Relaxed point defects in Dy4HgS2 (Cmcm)

Each is one defect in a periodic cell, named by the atoms that it adds and removes. Nearby atoms may have rearranged, and its site needn't be the most stable one. Unless it was free, the lattice is the bulk crystal's, which may come from another functional.

One Hg vacancy (Dy40Hg9S20), relaxed in r2SCAN:
69
Lattice="-9.8296 -6.4239 0 0 -12.8477 0 0 -25.6954 13.5395" pbc="T T T"
Dy -7.874 -12.85 0.023
Dy -3.942 -12.858 0.003
Dy -5.887 -6.435 0.003
Dy -1.956 -6.427 0.023
S -5.92 -14.614 0.808
S -1.964 -14.563 0.807
S -3.909 -8.19 0.808
S 0 -8.176 0.811
S -7.866 -8.139 0.807
Dy -7.903 -16.36 1.628
Dy -3.909 -16.294 1.611
Dy -5.921 -9.87 1.611
Dy -1.926 -9.936 1.628
Dy 0 -3.421 1.613
Hg -7.878 -24.267 3.385
Dy -3.908 -20.118 3.385
Dy -7.982 -19.977 3.385
Hg -5.9 -17.821 3.385
Hg -1.952 -17.843 3.385
Dy -5.921 -13.694 3.385
Dy -1.848 -13.553 3.385
Hg -3.929 -11.398 3.385
Dy 0 -7.255 3.385
Dy -1.926 -22.784 5.142
Dy -7.903 -16.36 5.142
Dy -5.921 -22.718 5.158
Dy -3.909 -16.294 5.158
Dy 0 -16.269 5.157
S -5.92 -27.462 5.961
S -7.866 -20.987 5.962
S -3.909 -21.038 5.961
S 0 -21.024 5.959
S -1.964 -14.563 5.962
Dy -7.874 -25.698 6.747
Dy -1.956 -19.274 6.747
Dy -3.942 -25.706 6.767
Dy -5.887 -19.282 6.767
Dy 0 -25.745 6.927
S -7.848 -30.385 7.573
S -5.902 -23.963 7.557
S -1.982 -23.961 7.573
S -3.927 -17.539 7.557
S 0 -17.533 7.555
Dy -5.893 -28.667 8.369
Dy -1.966 -28.665 8.365
Dy -7.863 -22.241 8.365
Dy -3.936 -22.243 8.369
Dy 0 -22.248 8.359
Hg -5.893 -33.553 10.155
Dy -7.848 -31.263 10.155
Dy -3.912 -31.275 10.155
Dy 0 -31.268 10.155
Hg -7.871 -27.146 10.155
Hg -3.936 -27.129 10.155
Hg 0 -27.12 10.155
Dy -5.918 -24.852 10.155
Dy -1.981 -24.839 10.155
Hg -1.959 -20.723 10.155
Dy -7.863 -35.089 11.944
Dy -3.936 -35.091 11.94
Dy -5.893 -28.667 11.94
Dy -1.966 -28.665 11.944
Dy 0 -35.096 11.95
S -1.982 -36.809 12.737
S -7.848 -30.385 12.737
S -5.902 -36.81 12.752
S -3.927 -30.387 12.752
S 0 -30.38 12.754
Dy 0 -25.745 13.382

One S vacancy (Dy40Hg10S19), relaxed in r2SCAN:
69
Lattice="-9.8296 -6.4239 0 0 -12.8477 0 0 -25.6954 13.5395" pbc="T T T"
Dy -7.891 -12.892 0.023
Dy -1.939 -6.469 0.023
S -5.891 -14.594 0.801
S -1.952 -14.59 0.795
S -7.877 -8.166 0.795
S -3.939 -8.17 0.801
Dy -7.911 -16.276 1.601
Dy -3.928 -16.304 1.602
Dy -5.902 -9.88 1.602
Dy -1.919 -9.852 1.601
Dy 0 -3.485 1.601
Dy 0 -7.25 3.34
Hg -7.86 -24.252 3.408
Dy -7.861 -20.125 3.381
Dy -3.936 -20.117 3.381
Hg -5.913 -17.823 3.352
Hg -1.97 -17.828 3.408
Dy -5.894 -13.693 3.381
Dy -1.968 -13.701 3.381
Hg -3.917 -11.399 3.352
Hg 0 -11.409 3.372
Dy -5.888 -22.725 5.165
Dy -1.967 -22.721 5.159
Dy -7.863 -16.297 5.159
Dy -3.942 -16.301 5.165
Dy 0 -16.295 5.171
S -5.899 -27.427 5.973
S -7.86 -21.004 5.975
S -3.931 -21.003 5.973
S 0 -21.003 5.953
S -1.97 -14.58 5.975
Dy -7.869 -25.69 6.756
Dy -3.933 -25.692 6.778
Dy 0 -25.69 6.775
Dy -5.896 -19.269 6.778
Dy -1.961 -19.266 6.756
S -7.864 -30.373 7.564
S -5.901 -23.957 7.568
S -1.966 -23.95 7.564
S -3.928 -17.533 7.568
S 0 -17.534 7.571
Dy -5.892 -28.658 8.376
Dy -1.965 -28.66 8.378
Dy -7.865 -22.236 8.378
Dy -3.938 -22.234 8.376
Dy 0 -22.227 8.372
Hg -5.905 -33.555 10.166
Dy -7.863 -31.252 10.162
Dy -3.927 -31.281 10.152
Dy 0 -31.287 10.157
Hg -7.862 -27.158 10.165
Hg -3.925 -27.131 10.166
Hg 0 -27.114 10.163
Dy -5.903 -24.857 10.152
Dy -1.967 -24.828 10.162
Hg -1.967 -20.734 10.165
Dy -7.874 -35.102 11.939
Dy -3.944 -35.102 11.95
Dy -5.886 -28.678 11.95
Dy -1.956 -28.678 11.939
Dy 0 -35.05 11.995
S -1.978 -36.81 12.745
S -7.851 -30.387 12.745
S 0 -30.415 12.745
S -5.922 -36.838 12.755
S -3.907 -30.414 12.755
Dy -3.93 -38.556 13.535
Dy -5.9 -32.132 13.535
Dy 0 -25.676 13.528
